Relaxed structures: amorphous Ni50B38Nb12

A learned potential made each cell by melting and quenching, and DFT then relaxed it at 0 K.

A cell of the glass, with its volume free (38 B, 12 Nb and 50 Ni atoms), relaxed in r2SCAN:
100
Lattice="9.8579 0 0 0 9.8579 0 0 0 9.8579" pbc="T T T"
Nb 9.734 8.734 0.144
Ni 2.912 8.14 0.291
B 6.915 5.282 0.379
Ni 4.382 1.736 0.471
B 6.309 2.356 0.615
B 9.533 3.297 0.643
Nb 5.293 6.86 0.685
Nb 2.854 5.381 0.926
Ni 2.239 2.661 1.059
Ni 7.978 0.484 1.152
B 1.4 0.71 1.18
Ni 8.251 6.551 1.293
B 7.32 8.357 1.321
Ni 5.416 9.455 1.309
Ni 5.059 3.951 1.405
Ni 0.826 6.806 1.647
Ni 7.573 3.652 1.7
B 6.526 5.493 2.026
B 9.85 0.213 2.22
Ni 0.091 2.174 2.174
Ni 0.001 4.588 2.205
Ni 1.665 8.94 2.255
Ni 6.066 1.737 2.389
Nb 3.393 1.036 2.642
B 3.375 3.599 2.553
B 6.921 9.476 2.668
B 2.586 6.95 2.785
Ni 4.144 8.158 2.849
Ni 8.83 8.483 2.841
B 1.723 3.075 2.982
Ni 6.592 7.428 3.08
B 9.237 6.457 3.154
Nb 4.71 5.541 3.363
B 8.627 3.569 3.466
Ni 2.175 4.985 3.547
Nb 8.161 1.229 3.75
B 6.837 3.24 3.717
Ni 7.517 5.26 3.758
Ni 4.787 3.04 3.887
Ni 5.46 0.09 3.977
B 2.484 8.503 3.96
Ni 1.007 7.194 4.116
B 7.168 8.923 4.363
Nb 0.982 0.37 4.509
Ni 0.35 2.913 4.452
B 5.305 8.046 4.585
Ni 9.8 5.193 4.69
Ni 2.628 2.619 4.806
Ni 3.447 6.979 4.943
B 4.186 1.326 5.005
B 6.082 4.357 4.977
Ni 3.621 9.343 5.281
Ni 6.121 1.863 5.423
B 1.992 5.547 5.414
Ni 8.041 3.432 5.477
Nb 8.473 7.33 5.513
Ni 5.875 6.426 5.571
B 9.258 1.711 5.845
Ni 3.905 4.73 5.811
Ni 8.271 9.769 5.836
B 4.296 2.771 6.087
B 7.38 5.187 6.107
B 0.69 6.493 6.107
B 1.156 2.125 6.214
Ni 1.597 8.372 6.155
Ni 1.673 4.118 6.748
Nb 6.013 9.183 6.686
Ni 2.968 1.231 6.813
Ni 5.914 3.853 6.889
B 4.508 7.026 6.871
Ni 9.205 5.158 7.067
Ni 7.572 1.696 7.228
Ni 2.513 6.459 7.168
B 5.249 1.778 7.277
Nb 0.358 0.22 7.435
Ni 9.565 2.882 7.49
B 8.297 8.614 7.721
Ni 3.543 8.71 7.722
B 7.752 3.834 7.752
Ni 0.067 7.307 7.869
B 1.533 2.199 8.062
Nb 7.176 6.425 8.114
B 4.238 0.747 8.359
Ni 4.508 5.61 8.357
B 5.191 7.653 8.358
B 1.732 8.34 8.426
Nb 3.63 3.229 8.461
B 2.403 5.245 8.618
B 8.156 0.369 8.746
Ni 6.102 1.01 8.975
Ni 2.372 0.552 9.203
Ni 1.088 3.894 9.165
Ni 6.19 3.865 9.162
B 1.554 6.761 9.339
Ni 6.923 8.656 9.272
B 4.822 9.11 9.282
Ni 8.017 2.404 9.444
Ni 8.653 4.713 9.459
Ni 0.275 1.556 9.661
B 9.749 6.279 9.7

A cell of the glass, with its volume free (38 B, 12 Nb and 50 Ni atoms), relaxed in r2SCAN:
100
Lattice="9.865 0 0 0 9.865 0 0 0 9.865" pbc="T T T"
Ni 5.135 2.216 0.039
B 4.019 3.873 0.036
Nb 1.546 3.543 0.054
Ni 9.143 4.948 0.183
B 4.852 0.267 0.362
Ni 7.175 3.498 0.628
Ni 1.614 6.072 0.749
Ni 5.398 5.336 0.775
Ni 9.379 1.698 0.885
B 0.757 8.199 0.941
B 3.277 4.939 1.149
B 1.675 9.668 1.142
Ni 8.532 8.871 1.208
Ni 7.535 6.248 1.288
B 1.634 1.537 1.457
Ni 3.777 6.88 1.613
Nb 5.839 8.338 1.586
B 5.345 3.288 1.669
Ni 3.345 2.864 1.838
B 0.359 4.863 1.78
Ni 5.942 1.205 1.939
Ni 3.491 0.178 1.971
B 7.899 0.783 1.963
Ni 9.688 6.805 2.17
Ni 1.852 8.116 2.596
Ni 0.775 3.043 2.66
B 6.155 5.984 2.684
B 8.509 2.35 2.796
Ni 4.578 4.703 3.007
B 7.692 9.208 3.036
Nb 0.264 0.458 3.057
Ni 6.706 3.396 3.08
B 3.709 8.359 3.112
B 2.476 1.661 3.201
Nb 2.056 5.422 3.232
Ni 7.57 7.251 3.444
Nb 8.75 4.764 3.64
Ni 4.739 2.044 3.849
Ni 5.087 9.604 3.762
Ni 7.313 1.053 4.014
Ni 4.876 7.095 3.961
B 9.702 6.967 4.14
B 1.027 8.547 4.346
Ni 2.687 9.803 4.275
Ni 2.886 3.329 4.385
B 0.842 3.778 4.627
B 1.504 1.897 4.715
Ni 9.352 2.285 4.706
B 5.227 3.799 4.669
Ni 6.393 5.461 4.655
Ni 8.904 8.806 4.703
Ni 2.53 7.352 4.94
Nb 6.54 8.652 5.293
Ni 7.128 3.197 5.438
Ni 0.796 5.703 5.416
B 4.884 0.807 5.487
Ni 3.99 5.183 5.644
B 8.393 0.656 5.652
Ni 8.401 6.728 5.794
B 0.497 7.668 5.766
Nb 0.734 0.21 6.23
Ni 3.035 1.293 6.235
Ni 4.875 2.699 6.28
Ni 9.239 4.079 6.3
B 5.754 4.491 6.346
B 7.45 4.999 6.299
Ni 4.111 8.883 6.287
B 3.733 6.95 6.545
B 2.344 5.934 6.603
Ni 6.673 1.002 6.682
Nb 1.847 3.589 6.739
Nb 5.871 6.691 7.237
B 8.619 1 7.33
Ni 8.228 8.873 7.27
B 9.634 7.468 7.416
Ni 1.957 7.891 7.362
B 6.161 9.049 7.598
B 2.682 9.798 7.773
Ni 7.671 3.023 7.89
Ni 8.278 5.728 7.947
B 1.956 1.572 8.002
B 5.789 2.284 8.042
Ni 4.682 0.552 8.095
Ni 0.05 2.159 8.14
Ni 0.876 5.782 8.061
Ni 3.576 2.858 8.27
B 9.663 4.132 8.26
Ni 5.648 4.257 8.416
Nb 3.44 5.804 8.653
Nb 0.557 9.637 8.999
B 1.639 7.429 9.242
Ni 7.15 7.682 9.213
B 5.483 8.821 9.178
Nb 7.254 0.689 9.36
B 7.019 5.425 9.442
B 8.855 3.085 9.508
Ni 9.448 7.321 9.452
Ni 3.376 8.561 9.525
B 5.035 7.154 9.593
Ni 2.806 1.053 9.744

A cell of the glass, with its volume free (38 B, 12 Nb and 50 Ni atoms), relaxed in r2SCAN:
100
Lattice="9.8438 0 0 0 9.8438 0 0 0 9.8438" pbc="T T T"
B 7.223 4.212 0.014
Ni 8.574 2.626 0.157
Ni 6.775 6.346 0.246
Ni 0.902 8.129 0.195
Nb 4.725 4.4 0.256
B 8.945 6.596 0.258
Ni 2.465 5.598 0.793
Ni 3.917 0.877 1.057
Ni 8.466 8.39 1.327
B 2.232 9.514 1.339
Ni 2.329 3.286 1.443
B 4.694 6.392 1.357
Ni 3.039 7.663 1.441
Nb 6.915 0.909 1.544
B 9.369 1.271 1.519
B 0.285 2.954 1.524
Ni 8.445 4.786 1.522
B 0.374 9.622 1.488
Ni 6.545 3.384 1.712
Nb 5.523 8.414 1.744
Ni 0.298 6.427 1.968
B 7.981 6.647 2.034
Ni 4.375 2.662 2.506
Ni 6.211 5.848 2.642
Ni 3.82 5.051 2.678
B 2.052 6.151 2.842
Ni 8.631 2.555 2.854
B 5.025 0.749 3.029
Nb 1.434 1.339 3.007
Ni 1.187 8.437 2.954
Ni 3.439 9.39 3.015
Ni 0.726 4.186 3.157
B 9.076 7.666 3.236
B 7.302 7.906 3.196
Ni 8.946 9.818 3.337
B 5.561 4.079 3.419
B 7.301 4.088 3.395
B 2.735 3.319 3.47
Ni 6.316 2.227 3.838
Ni 8.417 5.778 3.936
Ni 3.404 7.121 4.014
Ni 6.518 9.62 4.014
B 4.872 5.551 4.285
Ni 3.659 1.4 4.448
B 0.02 2.769 4.463
B 8.509 3.745 4.492
Ni 2.447 5.024 4.67
Ni 5.926 7.178 4.742
B 2.4 8.785 4.691
B 0.817 9.47 4.777
Ni 4.351 3.56 4.951
Nb 0.754 6.841 4.972
B 0.423 1.267 5.216
Ni 8.207 1.766 5.236
Ni 8.136 8.108 5.176
Ni 4.352 9.094 5.23
Ni 1.85 2.765 5.251
B 9.027 0.039 5.54
Nb 6.694 4.466 5.732
B 8.069 6.151 5.895
B 6.17 9.042 5.878
Ni 5.588 1.319 5.963
Ni 4.289 5.702 6.174
Nb 9.682 4.341 6.335
B 3.592 2.341 6.428
B 3.009 4.075 6.447
B 1.952 5.539 6.548
Nb 2.372 0.452 6.627
Ni 0.25 8.667 6.648
B 9.021 7.067 6.888
Nb 3.009 7.649 6.886
Ni 7.534 9.748 7.096
Ni 9.803 1.111 7.293
Nb 6.443 7.173 7.321
Ni 7.514 2.371 7.421
Ni 4.965 3.475 7.422
Ni 4.976 9.362 7.606
Ni 1.785 2.945 7.665
B 5.777 1.382 7.855
Ni 0.875 6.577 7.909
B 5.022 5.48 8.016
B 9.61 2.794 8.218
Ni 8.352 5.757 8.232
Ni 2.95 5.203 8.263
B 8.272 3.867 8.374
B 6.525 4.697 8.371
B 0.872 9.309 8.38
Ni 3.806 1.67 8.53
Ni 8.765 8.013 8.629
B 7.167 0.793 8.916
Ni 2.962 9.162 9.144
B 2.478 7.094 9.245
Ni 4.517 7.083 9.226
B 2.76 3.394 9.341
Ni 6.607 8.778 9.383
B 5.225 0.4 9.482
Ni 6.094 2.407 9.467
Ni 8.952 0.26 9.557
Nb 0.548 4.549 9.581
Nb 1.351 1.4 9.769

A cell of the glass, with its volume free (38 B, 12 Nb and 50 Ni atoms), relaxed in r2SCAN:
100
Lattice="9.8572 0 0 0 9.8572 0 0 0 9.8572" pbc="T T T"
B 4.426 3.306 0.326
B 3.02 4.615 0.421
B 9.526 4.613 0.357
Ni 5.017 5.318 0.36
B 5.623 1.687 0.559
Ni 8.832 0.73 0.718
Ni 2.67 2.514 0.835
B 7.385 2.051 0.945
B 5.235 7.343 0.878
Ni 2.699 9.752 0.875
Ni 7.521 5.333 0.96
B 0.49 9.259 1.061
Ni 9.758 6.481 1.272
Ni 1.363 4.551 1.637
Nb 7.262 8.243 1.63
B 4.423 8.693 1.58
Ni 6.219 3.444 1.652
Nb 3.071 6.75 1.693
B 4.544 2.275 1.8
Nb 9.041 3.194 2.147
Ni 5.338 0.531 2.328
Ni 0.932 1.168 2.261
Ni 3.786 4.088 2.318
B 1.835 2.959 2.623
B 8.128 6.303 2.558
Ni 1.345 8.301 2.575
Nb 5.607 5.973 2.845
B 3.304 9.435 2.841
Ni 7.526 1.37 2.885
B 9.309 7.461 3.003
Ni 9.123 9.433 2.959
Ni 3.242 1.637 3.12
Ni 7.494 4.638 3.501
Ni 5.021 8.364 3.528
B 6.884 9.362 3.546
B 2.233 4.47 3.629
Nb 0.06 5.404 3.938
B 9.392 1.35 3.952
Nb 5.547 2.941 4.086
B 3.022 8.299 4.097
Ni 0.878 2.82 4.329
Ni 2.281 6.487 4.271
B 6.335 0.885 4.438
Ni 3.971 4.918 4.57
Nb 7.494 7.275 4.575
Nb 1.672 0.277 4.651
Ni 8.334 2.834 4.812
Ni 0.31 7.952 4.773
Ni 4.443 0.582 5.127
B 6.164 5.202 5.107
Ni 8.164 0.029 5.154
B 6.066 9.187 5.223
Ni 3.181 2.639 5.355
B 8.102 5.044 5.427
B 2.314 8.032 5.649
Nb 4.603 7.277 5.749
Ni 1.758 4.604 5.764
B 7.006 3.816 6.022
B 8.879 8.371 6.237
Ni 9.728 1.395 6.27
B 1.469 2.637 6.328
Ni 5.06 3.835 6.439
Ni 9.505 6.329 6.435
B 3.522 5.207 6.474
Nb 6.703 1.599 6.687
B 4.377 1.904 6.812
Ni 6.843 8.458 6.924
Ni 6.991 5.852 6.963
Ni 2.567 0.942 7.075
Nb 9.408 3.831 7.096
B 2.974 8.612 7.134
Ni 0.916 8.704 7.067
Ni 2.285 6.564 7.341
Ni 4.73 9.546 7.378
B 8.476 7.524 7.746
Ni 8.597 9.761 7.758
B 0.971 2.049 7.892
Ni 4.751 5.784 7.94
B 5.357 7.714 7.896
Nb 2.88 3.576 8.07
B 0.395 6.973 8.277
B 9.048 1.769 8.381
Ni 5.746 3.404 8.716
Ni 8.723 5.749 8.748
B 2.737 9.508 8.669
Ni 4.257 1.473 8.923
B 6.735 5.058 8.896
Ni 3.8 7.816 9.039
Ni 0.752 0.258 9.06
Ni 6.975 1.143 9.096
B 2.248 1.472 9.08
B 7.344 9.063 9.129
Ni 1.224 5.366 9.213
B 3.142 5.949 9.199
Ni 6.668 7.099 9.167
Ni 8.071 3.396 9.389
Ni 9.062 8.207 9.572
Ni 0.525 2.819 9.671
Ni 1.522 7.83 9.703
Ni 5.462 9.336 9.84

A cell of the glass, with its volume free (38 B, 12 Nb and 50 Ni atoms), relaxed in r2SCAN:
100
Lattice="9.8764 0 0 0 9.8764 0 0 0 9.8764" pbc="T T T"
Ni 9.077 2.412 0.192
Nb 2.964 5.711 0.278
Ni 2.575 8.294 0.337
Ni 7.156 3.92 0.371
Ni 5.172 9.743 0.649
Ni 3.758 3.35 0.781
Ni 9.164 0.014 1.09
B 1.359 0.225 1.083
Ni 5.362 5.202 1.076
Ni 9.099 7.284 1.22
Ni 6.94 1.688 1.306
B 4.719 1.674 1.435
Ni 6.984 8.34 1.421
B 5.624 3.21 1.62
Nb 1.447 2.811 1.815
Ni 4.627 7.393 1.825
B 8.864 1.758 2.093
B 9.32 5.53 2.151
Ni 1.38 5.889 2.218
Ni 8.757 3.681 2.277
B 3.104 4.559 2.315
Ni 7.381 5.797 2.308
B 2.714 7.547 2.324
Ni 1.047 8.479 2.254
Nb 3.22 0.125 2.506
B 5.506 8.975 2.609
B 8.943 8.643 2.84
Ni 0.307 0.696 3.102
B 9.675 7.007 3.084
B 3.233 6.121 3.194
Ni 5.736 1.032 3.313
Ni 6.644 3.574 3.336
Ni 5.059 5.399 3.333
Nb 4.071 2.861 3.643
Ni 6.442 7.581 3.784
B 2.043 1.603 3.893
Ni 8.003 1.571 3.91
Ni 3.865 8.02 3.991
Ni 0.335 2.899 4.147
Ni 2.14 4.486 4.132
Ni 9.177 5.319 4.118
B 7.042 5.468 4.329
B 5.529 9.269 4.381
B 9.047 9.524 4.375
Nb 1.49 7.018 4.687
Ni 8.65 7.609 4.717
B 6.298 2.375 4.945
Ni 1.545 9.697 4.877
Ni 3.853 0.444 5.024
B 5.681 6.327 5.171
Ni 3.799 5.958 5.317
B 0.561 4.504 5.443
Ni 5.671 4.29 5.488
B 5.745 0.759 5.553
Ni 9.52 1.091 5.643
Ni 7.337 9.455 5.552
Nb 8.24 3.62 5.711
B 3.019 8.584 5.741
B 3.704 4.006 5.84
Ni 5.102 8.124 6.018
Nb 1.978 2.447 6.107
B 9.634 8.874 6.08
Ni 7.331 6.174 6.341
Ni 4.7 2.239 6.479
Ni 2.099 5.012 6.514
B 1.433 8.503 6.51
Ni 7.128 1.657 6.867
Nb 9.865 6.551 7.002
B 8.611 0.247 7.144
Ni 2.971 0.05 7.362
Ni 0.182 4.033 7.433
Ni 5.145 6.008 7.358
Nb 2.934 7.222 7.636
Ni 8.055 8.287 7.595
B 8.207 4.935 7.703
B 6.096 7.725 7.702
Ni 9.666 1.772 7.895
Ni 6.424 3.913 7.895
Ni 5.483 9.698 7.881
Ni 3.765 4.033 8.014
B 3.409 2.033 8.078
B 1.758 1.418 8.204
B 8.357 3.323 8.286
B 1.601 5.318 8.373
Nb 0.578 9.192 8.572
Ni 7.715 0.439 8.972
B 3.871 9.207 9.017
B 7.158 2.308 9.066
Ni 1.75 3.229 9.12
B 5.133 4.984 9.061
B 1.132 6.859 9.13
B 9.332 7.231 9.124
Ni 5.207 2.037 9.178
Nb 7.19 6.332 9.265
B 6.584 8.649 9.258
Ni 4.85 7.471 9.379
B 0.864 1.369 9.748
B 8.309 8.508 9.676
Ni 2.982 0.988 9.845
Nb 9.678 4.979 9.845

A cell of the glass, with its volume free (38 B, 12 Nb and 50 Ni atoms), relaxed in r2SCAN:
100
Lattice="9.8662 0 0 0 9.8662 0 0 0 9.8662" pbc="T T T"
Ni 6.082 1.879 0.158
Ni 6.035 4.332 0.434
Ni 8.694 7.004 0.456
B 7.59 8.654 0.496
Nb 5.859 6.965 0.595
Ni 0.557 3.732 0.711
Ni 4.012 3.057 0.974
B 2.574 6.558 0.984
B 2.013 2.27 1.125
B 7.608 5.532 1.327
Ni 2.921 8.649 1.266
B 9.208 8.842 1.34
B 9.322 5.249 1.531
Ni 0.896 0.186 1.576
Ni 7.866 0.598 1.56
B 4.538 5.18 1.754
Nb 5.521 9.475 1.863
B 5.407 1.968 1.961
Nb 7.896 3.337 2.088
B 6.211 5.342 2.286
Nb 0.785 7.147 2.301
Nb 2.506 4.338 2.45
Ni 7.742 8.091 2.428
Ni 0.689 2.383 2.603
Ni 3.514 6.739 2.679
Nb 3.3 1.237 2.938
Ni 5.266 3.688 2.991
B 1.835 9.185 3.248
Ni 0.163 4.579 3.332
Ni 5.75 7.095 3.33
B 3.543 8.734 3.321
B 0.966 0.78 3.635
B 7.33 9.753 3.558
Ni 8.729 1.33 3.666
Ni 6.329 1.61 3.733
Nb 7.983 5.95 3.813
B 3.796 3.325 4.27
Nb 9.506 8.722 4.278
Ni 5.244 9.325 4.431
Ni 4.385 5.373 4.528
B 7.151 8.256 4.455
B 9.719 2.857 4.554
Ni 7.856 3.459 4.608
B 0.356 6.324 4.603
B 4.172 7.544 4.556
Ni 2.084 7.609 4.644
Ni 1.858 2.737 4.745
Ni 2.086 5.203 4.86
B 0.094 1.078 5.168
Ni 1.884 0.174 5.332
Ni 3.961 1.583 5.523
B 5.825 1.042 5.564
Ni 9.782 4.515 5.763
Nb 5.734 3.542 5.889
B 3.361 3.612 5.922
B 3.385 6.691 5.881
Nb 6.06 6.788 5.91
Ni 7.752 1.231 6.007
B 7.673 5.027 6.012
B 7.904 8.445 6.107
Ni 8.995 6.772 6.302
Ni 3.688 8.669 6.346
B 1.772 4.078 6.529
B 1.419 8.308 6.511
Ni 0.395 2.218 6.656
Ni 6.128 9.236 6.685
Ni 9.604 9.566 6.671
Ni 1.477 6.275 6.917
Ni 3.784 5.251 7.067
B 3.589 0.692 7.259
Ni 8.112 3.258 7.331
Ni 5.45 1.505 7.543
Ni 2.639 2.487 7.512
B 8.715 5.102 7.457
B 7.855 9.726 7.616
Ni 1.853 9.859 7.761
B 9.027 1.353 7.899
Ni 6.527 5.108 7.867
Ni 5.196 7.393 8.077
B 4.526 9.329 8.09
Ni 0.742 4.145 8.183
Ni 7.711 7.742 8.158
B 7.316 1.488 8.332
Ni 0.443 7.952 8.341
B 9.322 6.321 8.445
Ni 4.61 3.502 8.501
B 6.609 3.171 8.628
Nb 2.833 7.528 8.75
B 4.825 5.537 8.788
Ni 6.383 9.575 9.128
Ni 0.945 1.672 9.243
Ni 9.087 9.712 9.354
B 2.353 3.198 9.467
Ni 8.428 4.758 9.467
Nb 3.519 0.909 9.645
B 1.361 9.407 9.629
Ni 8.513 2.323 9.675
Ni 3.188 5.053 9.733
Ni 0.928 5.958 9.801
B 4.566 8.759 9.752
